Relaxed structures from a DFT study of Mg substituting for Ru at the Σ5 (310)[001] symmetric tilt grain boundary in CsCl-type RuAl

They can include metastable forms and reference structures, such as a clean host or a free molecule. Learned potentials proposed many of the starting structures, and made any amorphous part.

A periodic cell (Al78MgRu77), relaxed in r2SCAN with the first 24 atoms held:
156
Lattice="8.9491 0 0 0 9.4332 0 0 0 25.0331" pbc="T T T"
Ru 1.492 8.683 0.612
Ru 4.475 8.683 0.612
Ru 7.458 8.683 0.612
Al 0 4.099 0.861
Al 2.983 4.099 0.861
Al 5.966 4.099 0.861
Ru 1.492 5.923 1.692
Ru 4.475 5.923 1.692
Ru 7.458 5.923 1.692
Al 0 0.98 1.961
Al 2.983 0.98 1.961
Al 5.966 0.98 1.961
Al 0 8.631 23.527
Al 2.983 8.631 23.527
Al 5.966 8.631 23.527
Ru 1.492 3.82 23.87
Ru 4.475 3.82 23.87
Ru 7.458 3.82 23.87
Al 0 1.786 24.472
Al 2.983 1.786 24.472
Al 5.966 1.786 24.472
Ru 0 6.539 24.729
Ru 2.983 6.539 24.729
Ru 5.966 6.539 24.729
Ru 1.491 2.958 2.535
Ru 4.474 2.957 2.535
Ru 7.458 2.957 2.535
Al 0 7.752 2.625
Al 2.983 7.752 2.625
Al 5.966 7.752 2.624
Al -0.001 4.807 3.614
Al 2.984 4.807 3.614
Al 5.966 4.806 3.614
Ru 1.491 0.102 3.68
Ru 4.474 0.101 3.68
Ru 7.458 0.101 3.679
Al -0.001 2.03 4.529
Al 2.985 2.03 4.529
Al 5.966 2.029 4.53
Ru 1.491 6.717 4.474
Ru 4.475 6.716 4.474
Ru 7.457 6.717 4.474
Ru 1.492 3.869 5.472
Ru 4.475 3.87 5.476
Ru 7.458 3.87 5.476
Al 2.983 8.55 5.536
Al 0.001 8.55 5.536
Al 5.966 8.552 5.536
Al 0.001 5.795 6.349
Al 2.983 5.795 6.349
Ru 1.493 1.038 6.417
Ru 4.475 1.038 6.418
Ru 7.459 1.038 6.418
Al 5.967 5.796 6.352
Al 0.004 2.882 7.375
Al 2.981 2.882 7.375
Al 5.967 2.882 7.373
Ru 1.492 7.621 7.393
Ru 4.474 7.624 7.39
Ru 7.46 7.625 7.391
Ru 1.493 4.82 8.21
Ru 4.473 4.819 8.209
Ru 7.462 4.819 8.209
Al 0.004 0.112 8.288
Al 2.982 0.112 8.288
Al 5.967 0.113 8.286
Ru 1.494 1.979 9.345
Ru 4.474 1.979 9.335
Ru 7.462 1.979 9.335
Al 0.002 6.604 9.272
Al 2.984 6.605 9.272
Al 5.967 6.608 9.26
Al 0.002 3.941 9.983
Al 2.984 3.941 9.984
Al 5.968 3.936 9.968
Ru 1.493 8.479 10.16
Ru 4.476 8.478 10.165
Ru 7.459 8.478 10.165
Al 2.988 0.792 11.007
Al 5.968 0.811 11
Al 8.948 0.792 11.007
Ru 1.493 5.612 11.304
Ru 4.496 5.605 11.286
Ru 7.439 5.604 11.287
Al 0.009 7.624 11.929
Al 2.977 7.624 11.929
Al 5.968 7.644 11.921
Ru 0.009 2.897 12.184
Ru 2.974 2.897 12.184
Ru 5.967 2.934 12.183
Ru 1.494 0.695 13.126
Ru 4.494 0.819 13.128
Ru 7.442 0.819 13.128
Al 3.03 5.3 13.281
Al 8.904 5.3 13.281
Al 5.967 5.363 13.382
Ru 4.477 3.515 14.207
Ru 7.456 3.515 14.207
Ru 1.492 3.551 14.2
Al 3.084 8.54 14.415
Al 8.85 8.54 14.415
Al 5.967 8.44 14.464
Ru 4.398 6.479 15.061
Ru 7.536 6.479 15.062
Al 0.006 1.696 15.16
Al 2.978 1.696 15.16
Al 5.967 1.696 15.156
Mg 1.493 6.473 15.192
Al 5.967 4.6 16.142
Al 3.062 4.508 16.183
Al 8.872 4.508 16.184
Ru 1.492 9.258 16.165
Ru 4.486 9.332 16.203
Ru 7.448 9.332 16.203
Ru 1.493 2.7 17.01
Ru 4.495 2.679 17.038
Ru 7.439 2.678 17.038
Al 5.967 7.412 17.079
Al 3.075 7.467 17.181
Al 8.859 7.467 17.181
Ru 1.492 5.572 17.948
Ru 4.477 5.554 18.004
Ru 7.457 5.553 18.004
Al 0.003 0.856 18.069
Al 2.982 0.857 18.069
Al 5.966 0.853 18.092
Al 0.003 3.638 18.893
Al 2.982 3.638 18.893
Al 5.966 3.64 18.907
Ru 1.492 8.389 18.967
Ru 4.495 8.397 19.003
Ru 7.438 8.396 19.003
Ru 1.492 1.812 19.926
Ru 4.469 1.81 19.935
Ru 7.463 1.81 19.934
Al 0 6.535 19.911
Al 2.984 6.534 19.911
Al 5.966 6.523 19.918
Ru 1.492 4.609 20.769
Ru 4.472 4.604 20.772
Ru 7.461 4.605 20.771
Al 0.005 9.325 20.831
Al 2.977 9.325 20.831
Al 5.966 9.338 20.854
Al 0.003 2.824 21.817
Al 2.98 2.824 21.818
Al 5.967 2.824 21.819
Ru 1.492 7.447 21.875
Ru 4.474 7.447 21.878
Ru 7.458 7.447 21.878
Al 0.002 5.487 22.535
Al 2.982 5.487 22.535
Al 5.966 5.485 22.536
Ru 1.492 0.954 22.706
Ru 4.473 0.954 22.709
Ru 7.459 0.954 22.709

A periodic cell (Al78MgRu77), relaxed in r2SCAN with the first 24 atoms held:
156
Lattice="8.9491 0 0 0 9.4332 0 0 0 25.0331" pbc="T T T"
Ru 1.492 8.683 0.612
Ru 4.475 8.683 0.612
Ru 7.458 8.683 0.612
Al 0 4.099 0.861
Al 2.983 4.099 0.861
Al 5.966 4.099 0.861
Ru 1.492 5.923 1.692
Ru 4.475 5.923 1.692
Ru 7.458 5.923 1.692
Al 0 0.98 1.961
Al 2.983 0.98 1.961
Al 5.966 0.98 1.961
Al 0 8.631 23.527
Al 2.983 8.631 23.527
Al 5.966 8.631 23.527
Ru 1.492 3.82 23.87
Ru 4.475 3.82 23.87
Ru 7.458 3.82 23.87
Al 0 1.786 24.472
Al 2.983 1.786 24.472
Al 5.966 1.786 24.472
Ru 0 6.539 24.729
Ru 2.983 6.539 24.729
Ru 5.966 6.539 24.729
Ru 1.492 2.955 2.531
Ru 4.473 2.957 2.529
Ru 7.459 2.957 2.529
Al 0 7.749 2.631
Al 2.984 7.749 2.631
Al 5.966 7.748 2.633
Al 0.002 4.802 3.617
Al 2.982 4.802 3.617
Al 5.966 4.808 3.617
Ru 1.492 0.093 3.681
Ru 4.474 0.098 3.681
Ru 7.458 0.098 3.681
Al 0.008 2.033 4.525
Al 2.976 2.033 4.525
Al 5.966 2.047 4.501
Ru 1.491 6.707 4.487
Ru 4.468 6.708 4.482
Ru 7.464 6.707 4.482
Ru 1.492 3.871 5.481
Ru 4.474 3.867 5.477
Ru 7.458 3.866 5.477
Al -0.001 8.543 5.548
Al 2.984 8.542 5.548
Al 5.966 8.524 5.543
Ru 1.493 1.033 6.423
Ru 4.495 1.042 6.382
Ru 7.439 1.042 6.382
Al 2.987 5.781 6.378
Al 5.966 5.789 6.367
Al 8.946 5.781 6.378
Al 0.004 2.868 7.376
Al 2.981 2.868 7.377
Al 5.967 2.854 7.373
Ru 4.471 7.613 7.414
Ru 7.461 7.613 7.415
Ru 1.492 7.63 7.47
Al 3.061 0.158 8.201
Al 8.874 0.158 8.2
Ru 1.492 4.801 8.245
Ru 4.492 4.76 8.223
Ru 7.442 4.76 8.223
Al 5.967 0.103 8.279
Al 3.08 6.487 9.248
Al 8.854 6.487 9.248
Ru 4.477 1.952 9.345
Ru 7.459 1.952 9.345
Al 5.967 6.575 9.275
Ru 1.493 1.901 9.387
Al 0.015 3.905 10.015
Al 2.971 3.905 10.014
Al 5.967 3.906 10.013
Mg 1.493 8.402 10.056
Ru 4.413 8.465 10.187
Ru 7.523 8.466 10.187
Al 5.968 0.779 11.018
Al 3.036 0.839 11.068
Al 8.9 0.84 11.068
Ru 4.476 5.591 11.324
Ru 7.46 5.591 11.325
Ru 1.493 5.708 11.316
Al 5.968 7.622 11.925
Al 3.09 7.617 12.066
Al 8.845 7.617 12.065
Ru 0.01 2.926 12.244
Ru 2.975 2.926 12.244
Ru 5.966 2.893 12.222
Ru 1.494 0.825 13.171
Ru 4.473 0.757 13.159
Ru 7.463 0.759 13.159
Al 0.016 5.317 13.378
Al 2.971 5.317 13.377
Al 5.968 5.336 13.375
Ru 4.482 3.519 14.235
Ru 7.453 3.519 14.234
Ru 1.493 3.519 14.261
Al 0.02 8.487 14.509
Al 2.967 8.487 14.509
Al 5.968 8.458 14.474
Ru 4.467 6.495 15.044
Ru 7.469 6.495 15.044
Ru 1.494 6.488 15.064
Al 2.998 1.696 15.186
Al 5.968 1.689 15.17
Al 8.938 1.696 15.186
Al 5.968 4.649 16.143
Al 2.991 4.642 16.152
Al 8.944 4.642 16.152
Ru 1.493 9.348 16.236
Ru 4.482 9.335 16.219
Ru 7.455 9.335 16.219
Ru 1.493 2.728 17.024
Ru 4.48 2.732 17.021
Ru 7.455 2.732 17.02
Al 0 7.405 17.062
Al 2.986 7.405 17.062
Al 5.968 7.403 17.053
Ru 1.493 5.569 18.016
Ru 4.478 5.57 18.015
Ru 7.458 5.57 18.015
Al 2.992 0.893 18.082
Al 5.968 0.891 18.078
Al 8.942 0.893 18.082
Al -0.001 3.648 18.899
Al 2.985 3.648 18.899
Al 5.967 3.649 18.9
Ru 1.492 8.398 18.954
Ru 4.477 8.396 18.953
Ru 7.457 8.396 18.953
Ru 1.492 1.815 19.938
Ru 4.476 1.816 19.939
Ru 7.457 1.816 19.939
Al 0.001 6.548 19.915
Al 2.983 6.548 19.915
Al 5.967 6.548 19.916
Ru 1.492 4.613 20.765
Ru 4.475 4.614 20.766
Ru 7.458 4.614 20.766
Al 0 9.321 20.822
Al 2.984 9.321 20.822
Al 5.966 9.321 20.822
Al 0.001 2.83 21.823
Al 2.983 2.83 21.823
Al 5.967 2.832 21.824
Ru 1.492 7.451 21.873
Ru 4.475 7.451 21.873
Ru 7.458 7.451 21.873
Al 0 5.49 22.535
Al 2.983 5.49 22.535
Al 5.966 5.49 22.535
Ru 1.492 0.954 22.702
Ru 4.475 0.954 22.702
Ru 7.458 0.954 22.702

A slab (Al78MgRu77, net moment 5.2 μB), relaxed in r2SCAN with the first 24 atoms held:
156
Lattice="8.9491 0 0 0 9.4332 0 0 0 37.64" pbc="T T F"
Al 0.002 8.624 17.707
Al 2.985 8.624 17.707
Al 5.968 8.624 17.707
Ru 1.493 3.805 18.046
Ru 4.476 3.805 18.046
Ru 7.459 3.805 18.046
Al 0.002 1.776 18.647
Al 2.985 1.776 18.647
Al 5.968 1.776 18.647
Ru 0.002 6.536 18.913
Ru 2.985 6.536 18.913
Ru 5.968 6.536 18.913
Ru 1.493 8.679 19.827
Ru 4.476 8.679 19.827
Ru 7.459 8.679 19.827
Al 0.002 4.094 20.071
Al 2.985 4.094 20.071
Al 5.968 4.094 20.071
Ru 1.493 5.921 20.908
Ru 4.476 5.921 20.908
Ru 7.459 5.921 20.908
Al 0.002 0.979 21.171
Al 2.985 0.979 21.171
Al 5.968 0.979 21.171
Mg 0.004 2.741 6.223
Ru 3.06 2.633 6.521
Ru 5.895 2.634 6.521
Ru 1.501 0.883 7.481
Ru 4.478 0.866 7.503
Ru 7.455 0.883 7.483
Al 2.971 5.413 7.614
Al 5.983 5.413 7.614
Al 0.003 5.43 7.681
Ru 1.498 3.585 8.352
Ru 4.477 3.572 8.363
Ru 7.458 3.585 8.352
Al 0.002 8.388 8.452
Al 2.954 8.398 8.453
Al 6.001 8.397 8.452
Ru 4.478 6.485 9.24
Ru 1.5 6.501 9.275
Ru 7.454 6.5 9.275
Al 0.003 1.732 9.396
Al 2.96 1.722 9.425
Al 5.994 1.723 9.425
Al 0.003 4.624 10.329
Al 2.962 4.617 10.312
Al 5.991 4.617 10.313
Ru 1.49 9.295 10.337
Ru 4.478 9.295 10.306
Ru 7.465 9.296 10.337
Ru 1.488 2.724 11.228
Ru 4.476 2.73 11.207
Ru 7.464 2.724 11.229
Al 0.002 7.411 11.233
Al 2.992 7.413 11.224
Al 5.962 7.413 11.224
Al 0.002 0.846 12.205
Al 2.99 0.846 12.199
Al 5.963 0.846 12.199
Ru 4.476 5.548 12.18
Ru 1.495 5.553 12.198
Ru 7.458 5.553 12.198
Al 0.002 3.64 13.1
Al 2.988 3.64 13.091
Al 5.964 3.64 13.092
Ru 1.497 8.38 13.123
Ru 4.476 8.382 13.121
Ru 7.456 8.38 13.123
Ru 1.496 1.787 14.087
Ru 4.476 1.788 14.086
Ru 7.455 1.788 14.087
Al 0.002 6.534 14.09
Al 2.99 6.53 14.086
Al 5.962 6.53 14.086
Ru 1.494 4.602 14.954
Ru 4.476 4.602 14.953
Ru 7.458 4.602 14.954
Al 0.002 9.31 14.994
Al 2.986 9.309 14.996
Al 5.966 9.309 14.996
Al 0.002 2.809 15.982
Al 2.985 2.81 15.986
Al 5.967 2.811 15.986
Ru 1.492 7.441 16.044
Ru 4.476 7.44 16.048
Ru 7.46 7.441 16.044
Al 0.001 5.48 16.719
Al 2.984 5.48 16.72
Al 5.967 5.48 16.72
Ru 1.493 0.943 16.872
Ru 4.476 0.942 16.873
Ru 7.46 0.943 16.872
Ru 1.493 2.96 21.759
Ru 4.476 2.959 21.757
Ru 7.46 2.96 21.759
Al 0.002 7.744 21.86
Al 2.985 7.744 21.86
Al 5.967 7.744 21.86
Al 0.002 4.818 22.831
Al 2.985 4.818 22.831
Al 5.968 4.818 22.831
Ru 1.493 0.104 22.896
Ru 4.476 0.104 22.896
Ru 7.459 0.104 22.896
Ru 1.493 6.716 23.721
Ru 4.476 6.716 23.721
Ru 7.459 6.716 23.721
Al 0.002 2.025 23.754
Al 2.985 2.025 23.753
Al 5.968 2.025 23.753
Ru 1.494 3.871 24.693
Ru 4.477 3.871 24.693
Ru 7.46 3.871 24.693
Al 0.002 8.561 24.753
Al 2.985 8.561 24.754
Al 5.968 8.561 24.754
Al 0.003 5.782 25.607
Al 2.986 5.782 25.607
Al 5.969 5.782 25.607
Ru 1.494 1.042 25.653
Ru 4.477 1.042 25.653
Ru 7.46 1.042 25.653
Al 0.003 2.914 26.589
Al 2.986 2.914 26.589
Al 5.969 2.914 26.589
Ru 1.494 7.639 26.612
Ru 4.477 7.639 26.612
Ru 7.46 7.639 26.612
Al 0.004 0.091 27.541
Al 2.987 0.091 27.541
Al 5.97 0.091 27.541
Ru 1.495 4.809 27.464
Ru 4.478 4.809 27.464
Ru 7.461 4.809 27.464
Ru 1.496 2.013 28.548
Ru 4.479 2.013 28.548
Ru 7.462 2.013 28.548
Al 0.003 6.653 28.464
Al 2.986 6.653 28.464
Al 5.969 6.653 28.464
Al 0.003 3.894 29.334
Al 2.986 3.894 29.334
Al 5.97 3.894 29.334
Ru 1.495 8.554 29.495
Ru 4.478 8.554 29.495
Ru 7.462 8.554 29.495
Al 0.003 0.944 30.169
Al 2.986 0.944 30.169
Al 5.969 0.944 30.169
Ru 1.496 5.667 30.341
Ru 4.479 5.667 30.341
Ru 7.462 5.667 30.341
Al 0.003 7.44 31.14
Al 2.986 7.44 31.14
Al 5.969 7.44 31.14
